Relaxed crystal structures

CuGa5O8 (F-43m), relaxed in r2SCAN:
{"group": "F-43m", "cell": {"a": 8.326}, "sites": [["Cu", "4a", 0, 0, 0], ["Ga", "4c", 0.25, 0.25, 0.25], ["Ga", "16e", 0.6284, 0.6284, 0.6284], ["O", "16e", 0.3833, 0.3833, 0.3833], ["O", "16e", 0.862, 0.862, 0.862]]}

Ga2Ti2Sn2O9 (Pbam), relaxed in r2SCAN:
{"group": "Pbam", "cell": {"a": 8.031, "b": 8.285, "c": 5.916}, "sites": [["Sn", "4g", 0.1709, 0.157, 0], ["Ti", "4f", 0.5, 0, 0.2515], ["Ga", "4h", 0.3555, 0.3348, 0.5], ["O", "2b", 0, 0, 0.5], ["O", "8i", 0.3654, 0.1971, 0.2511], ["O", "4h", 0.1328, 0.4067, 0.5], ["O", "4g", 0.1395, 0.4254, 0]]}

Ga2Ti2Sn2O9 (P21), relaxed in r2SCAN:
{"group": "P2_1", "cell": {"a": 8.055, "b": 8.233, "c": 5.966, "beta": 89.86}, "sites": [["Sn", "2a", 0.9181, 0.157, -0.0003], ["Sn", "2a", 0.5736, 0.8417, -0.0053], ["Ti", "2a", 0.2536, -0.0041, 0.2432], ["Ga", "2a", 0.2491, -0.0025, 0.7448], ["Ti", "2a", 0.1086, 0.3306, 0.5015], ["Ga", "2a", 0.4047, 0.6666, 0.5044], ["O", "2a", 0.2577, 0.4949, 0.5002], ["O", "2a", 0.1116, 0.2017, 0.2499], ["O", "2a", 0.1123, 0.1979, 0.75], ["O", "2a", 0.3814, 0.7997, 0.2537], ["O", "2a", 0.383, 0.8021, 0.7498], ["O", "2a", 0.8952, 0.4088, 0.5024], ["O", "2a", 0.625, 0.5992, 0.5031], ["O", "2a", 0.8896, 0.422, -0.0054], ["O", "2a", 0.6113, 0.576, -0.0082]]}

Ga2Ti2Sn2O9 (Pbcn), relaxed in r2SCAN:
{"group": "Pbcn", "cell": {"a": 7.449, "b": 11.035, "c": 9.997}, "sites": [["Sn", "8d", 0.4099, 0.301, 0.5423], ["Ti", "4b", 0.5, 0, 0], ["Ti", "4c", 0.5, 0.1515, 0.25], ["Ga", "8d", 0.2091, 0.9182, 0.2438], ["O", "8d", 0.3632, 0.016, 0.3393], ["O", "8d", 0.3361, 0.8797, 0.0904], ["O", "8d", 0.1592, 0.77, 0.328], ["O", "8d", 0.3677, 0.1368, 0.0796], ["O", "4c", 0, 0.9996, 0.25]]}

TlGaTi4O10 (I4/m), relaxed in r2SCAN:
{"group": "I4/m", "cell": {"a": 10.194, "c": 14.775}, "sites": [["Tl", "4e", 0, 0, 0.1153], ["Tl", "4e", 0, 0, 0.3491], ["Ga", "8h", 0.35, 0.1639, 0], ["Ti", "16i", 0.3543, 0.1742, 0.1987], ["Ti", "16i", 0.3554, 0.1656, 0.4015], ["O", "8h", 0.1549, 0.2081, 0], ["O", "16i", 0.1546, 0.2069, 0.2012], ["O", "16i", 0.1577, 0.2067, 0.3985], ["O", "8h", 0.5405, 0.1591, 0], ["O", "16i", 0.5404, 0.166, 0.1994], ["O", "16i", 0.5396, 0.1687, 0.3982]]}

Tl9GaTi3O12 (Pm), relaxed in r2SCAN:
{"group": "Pm", "cell": {"a": 12.881, "b": 3.784, "c": 9.931, "beta": 90.3}, "sites": [["Ga", "1a", 0.0824, 0, 0.0302], ["Ti", "1b", 0.8993, 0.5, 0.9707], ["Ti", "1b", 0.4127, 0.5, 0.5434], ["Ti", "1a", 0.6019, 0, 0.4676], ["O", "1a", 0.9379, 0, 0.9655], ["O", "1b", 0.0444, 0.5, 0.0486], ["O", "1b", 0.5578, 0.5, 0.4637], ["O", "1a", 0.4565, 0, 0.5545], ["O", "1a", 0.17, 0, 0.1861], ["O", "1b", 0.8454, 0.5, 0.798], ["O", "1b", 0.3535, 0.5, 0.7106], ["O", "1a", 0.6584, 0, 0.3004], ["O", "1a", 0.1785, 0, 0.8886], ["O", "1b", 0.8006, 0.5, 0.0963], ["O", "1b", 0.3141, 0.5, 0.4198], ["O", "1a", 0.7007, 0, 0.5931], ["Tl", "1b", 0.1583, 0.5, 0.7102], ["Tl", "1a", 0.8461, 0, 0.2634], ["Tl", "1a", 0.3575, 0, 0.2615], ["Tl", "1b", 0.6651, 0.5, 0.7608], ["Tl", "1b", 0.1028, 0.5, 0.325], ["Tl", "1a", 0.9023, 0, 0.6499], ["Tl", "1a", 0.4376, 0, 0.8312], ["Tl", "1b", 0.6073, 0.5, 0.1453], ["Tl", "1b", 0.2744, 0.5, 0.0102]]}

Tl9GaTi3O12 (P1), relaxed in HSEsol:
{"group": "P1", "cell": {"a": 12.636, "b": 7.57, "c": 9.84, "alpha": 89.99, "beta": 90.42, "gamma": 89.99}, "sites": [["Ga", "1a", 0.0843, 0.0002, 0.0236], ["Ti", "1a", 0.0871, 0.4995, 0.0231], ["Ti", "1a", 0.899, 0.2502, 0.9706], ["Ti", "1a", 0.8989, 0.7499, 0.971], ["Ga", "1a", 0.4105, 0.2511, 0.53], ["Ti", "1a", 0.4092, 0.7495, 0.5314], ["Ti", "1a", 0.601, 0.0004, 0.4677], ["Ti", "1a", 0.6008, 0.4999, 0.4675], ["O", "1a", 0.9376, 0, 0.9732], ["O", "1a", 0.9346, 0.4999, 0.9696], ["O", "1a", 0.0493, 0.2538, 0.033], ["O", "1a", 0.0498, 0.7461, 0.0312], ["O", "1a", 0.5576, 0.25, 0.4691], ["O", "1a", 0.56, 0.7502, 0.4638], ["O", "1a", 0.4521, 0.9957, 0.5417], ["O", "1a", 0.4517, 0.5045, 0.54], ["O", "1a", 0.1706, -0.0013, 0.1788], ["O", "1a", 0.1678, 0.501, 0.1764], ["O", "1a", 0.8443, 0.2479, 0.7998], ["O", "1a", 0.8437, 0.7523, 0.8007], ["O", "1a", 0.351, 0.2499, 0.7014], ["O", "1a", 0.3458, 0.7503, 0.6965], ["O", "1a", 0.6589, 0.0035, 0.3012], ["O", "1a", 0.6585, 0.4968, 0.3009], ["O", "1a", 0.1831, 0.0028, 0.8837], ["O", "1a", 0.1787, 0.4974, 0.8865], ["O", "1a", 0.802, 0.2503, 0.0989], ["O", "1a", 0.803, 0.7497, 0.1004], ["O", "1a", 0.3149, 0.2487, 0.3887], ["O", "1a", 0.3118, 0.7518, 0.4027], ["O", "1a", 0.6994, -0.0003, 0.5964], ["O", "1a", 0.6997, 0.5004, 0.5956], ["Tl", "1a", 0.1626, 0.2445, 0.7014], ["Tl", "1a", 0.1554, 0.7582, 0.7094], ["Tl", "1a", 0.8478, 0.0009, 0.2641], ["Tl", "1a", 0.8468, 0.4992, 0.2654], ["Tl", "1a", 0.3684, 0.0053, 0.2596], ["Tl", "1a", 0.3663, 0.4943, 0.2551], ["Tl", "1a", 0.6604, 0.2509, 0.7586], ["Tl", "1a", 0.6602, 0.7492, 0.7598], ["Tl", "1a", 0.1189, 0.2438, 0.3336], ["Tl", "1a", 0.1122, 0.7568, 0.3271], ["Tl", "1a", 0.8983, 0.0001, 0.6489], ["Tl", "1a", 0.8993, 0.5002, 0.6502], ["Tl", "1a", 0.4357, 0.0039, 0.8067], ["Tl", "1a", 0.4313, 0.4963, 0.8127], ["Tl", "1a", 0.6071, 0.2499, 0.1449], ["Tl", "1a", 0.6062, 0.7504, 0.1463], ["Tl", "1a", 0.2835, 0.2355, 0.007], ["Tl", "1a", 0.2878, 0.7634, 0.0107]]}

Tl9GaTi3O12 (P1), relaxed in r2SCAN:
{"group": "P1", "cell": {"a": 12.815, "b": 7.664, "c": 9.95, "alpha": 89.99, "beta": 90.24, "gamma": 90}, "sites": [["Ga", "1a", 0.0837, 0.0003, 0.0182], ["Ti", "1a", 0.0872, 0.4994, 0.0178], ["Ti", "1a", 0.8994, 0.2504, 0.971], ["Ti", "1a", 0.8996, 0.7496, 0.9712], ["Ga", "1a", 0.4107, 0.2513, 0.5265], ["Ti", "1a", 0.4087, 0.7492, 0.5277], ["Ti", "1a", 0.601, 0.0002, 0.4689], ["Ti", "1a", 0.6007, 0.5, 0.4686], ["O", "1a", 0.9373, 0.0001, 0.9749], ["O", "1a", 0.9342, 0.4999, 0.9711], ["O", "1a", 0.0505, 0.2537, 0.0273], ["O", "1a", 0.051, 0.7462, 0.0248], ["O", "1a", 0.558, 0.25, 0.4712], ["O", "1a", 0.5608, 0.7501, 0.4659], ["O", "1a", 0.4505, 0.9956, 0.5358], ["O", "1a", 0.4502, 0.5044, 0.5347], ["O", "1a", 0.1715, -0.0013, 0.1705], ["O", "1a", 0.1684, 0.5012, 0.1697], ["O", "1a", 0.8444, 0.2478, 0.8017], ["O", "1a", 0.8443, 0.7523, 0.8022], ["O", "1a", 0.3507, 0.2497, 0.6965], ["O", "1a", 0.3449, 0.7503, 0.6919], ["O", "1a", 0.659, 0.0035, 0.3029], ["O", "1a", 0.6585, 0.4966, 0.3024], ["O", "1a", 0.1813, 0.0027, 0.8778], ["O", "1a", 0.1778, 0.4975, 0.8802], ["O", "1a", 0.8033, 0.2503, 0.1007], ["O", "1a", 0.8044, 0.7497, 0.1021], ["O", "1a", 0.3167, 0.2489, 0.385], ["O", "1a", 0.3124, 0.7513, 0.398], ["O", "1a", 0.6983, -0.0002, 0.5982], ["O", "1a", 0.6988, 0.5002, 0.5969], ["Tl", "1a", 0.1623, 0.2445, 0.6975], ["Tl", "1a", 0.1544, 0.7578, 0.7054], ["Tl", "1a", 0.8486, 0.0009, 0.2647], ["Tl", "1a", 0.8475, 0.4991, 0.2662], ["Tl", "1a", 0.3733, 0.0049, 0.2575], ["Tl", "1a", 0.3699, 0.4948, 0.2523], ["Tl", "1a", 0.6596, 0.2511, 0.7603], ["Tl", "1a", 0.6598, 0.749, 0.7616], ["Tl", "1a", 0.1226, 0.2438, 0.3291], ["Tl", "1a", 0.1155, 0.7569, 0.3226], ["Tl", "1a", 0.896, 0.0004, 0.6497], ["Tl", "1a", 0.8969, 0.4998, 0.651], ["Tl", "1a", 0.4323, 0.0036, 0.803], ["Tl", "1a", 0.4273, 0.4965, 0.8095], ["Tl", "1a", 0.6101, 0.2499, 0.1458], ["Tl", "1a", 0.6097, 0.7503, 0.1474], ["Tl", "1a", 0.2807, 0.2344, 0.0068], ["Tl", "1a", 0.2842, 0.764, 0.0097]]}

Tl9GaTi3O12 (Pm), relaxed in r2SCAN:
{"group": "Pm", "cell": {"a": 12.82, "b": 7.647, "c": 9.873, "beta": 90.09}, "sites": [["Ga", "1a", 0.0815, 0, 0.0216], ["Ti", "1b", 0.0841, 0.5, 0.0219], ["Ti", "2c", 0.8978, 0.2507, 0.9677], ["Ti", "2c", 0.4178, 0.2502, 0.5407], ["Ti", "1a", 0.6066, 0, 0.4666], ["Ga", "1b", 0.6053, 0.5, 0.4676], ["O", "1a", 0.9373, 0, 0.97], ["O", "1b", 0.9342, 0.5, 0.9677], ["O", "2c", 0.0482, 0.2535, 0.0338], ["O", "2c", 0.5625, 0.2452, 0.4669], ["O", "1a", 0.4568, 0, 0.5518], ["O", "1b", 0.4593, 0.5, 0.5434], ["O", "1a", 0.1672, 0, 0.1778], ["O", "1b", 0.1642, 0.5, 0.1772], ["O", "2c", 0.8459, 0.2482, 0.7961], ["O", "2c", 0.359, 0.2541, 0.7099], ["O", "1a", 0.6612, 0, 0.2968], ["O", "1b", 0.6556, 0.5, 0.2919], ["O", "1a", 0.181, 0, 0.8822], ["O", "1b", 0.1765, 0.5, 0.8846], ["O", "2c", 0.8, 0.2501, 0.0953], ["O", "2c", 0.3167, 0.2476, 0.4165], ["O", "1a", 0.7081, 0, 0.5904], ["O", "1b", 0.7021, 0.5, 0.6074], ["Tl", "2c", 0.165, 0.2451, 0.6993], ["Tl", "1a", 0.8461, 0, 0.2598], ["Tl", "1b", 0.8387, 0.5, 0.2662], ["Tl", "1a", 0.3643, 0, 0.2657], ["Tl", "1b", 0.3645, 0.5, 0.2636], ["Tl", "2c", 0.663, 0.2531, 0.7531], ["Tl", "2c", 0.1053, 0.2447, 0.3245], ["Tl", "1a", 0.9011, 0, 0.6461], ["Tl", "1b", 0.8922, 0.5, 0.6371], ["Tl", "1a", 0.4499, 0, 0.8271], ["Tl", "1b", 0.444, 0.5, 0.8307], ["Tl", "2c", 0.6054, 0.2529, 0.1479], ["Tl", "2c", 0.2802, 0.2369, 0.0075]]}

Tl9GaTi3O12 (P21), relaxed in r2SCAN:
{"group": "P2_1", "cell": {"a": 7.697, "b": 10.142, "c": 12.806, "beta": 90.62}, "sites": [["Ga", "2a", 0.8755, 0.0154, 0.8345], ["Ti", "2a", 0.3816, 0.0172, 0.8394], ["Ti", "2a", 0.1282, 0.9746, 0.6477], ["Ti", "2a", 0.6264, 0.9735, 0.6476], ["O", "2a", 0.8777, 0.9785, 0.6866], ["O", "2a", 0.3786, 0.9678, 0.6853], ["O", "2a", 0.1364, 0.0331, 0.7976], ["O", "2a", 0.625, 0.0206, 0.8016], ["O", "2a", 0.8863, 0.17, 0.914], ["O", "2a", 0.3785, 0.1713, 0.9136], ["O", "2a", 0.1223, 0.8107, 0.5893], ["O", "2a", 0.6313, 0.8122, 0.5861], ["O", "2a", 0.9037, 0.8699, 0.9215], ["O", "2a", 0.3674, 0.8865, 0.9326], ["O", "2a", 0.1289, 0.1054, 0.554], ["O", "2a", 0.6224, 0.1073, 0.5565], ["Tl", "2a", 0.8533, 0.218, 0.1167], ["Tl", "2a", 0.3661, 0.2373, 0.1067], ["Tl", "2a", 0.8711, 0.7938, 0.1601], ["Tl", "2a", 0.3705, 0.799, 0.1488], ["Tl", "2a", 0.1234, 0.765, 0.4019], ["Tl", "2a", 0.6243, 0.7672, 0.4005], ["Tl", "2a", 0.123, 0.1598, 0.3603], ["Tl", "2a", 0.62, 0.1604, 0.3624], ["Tl", "2a", 0.0998, 0.0008, 0.031]]}
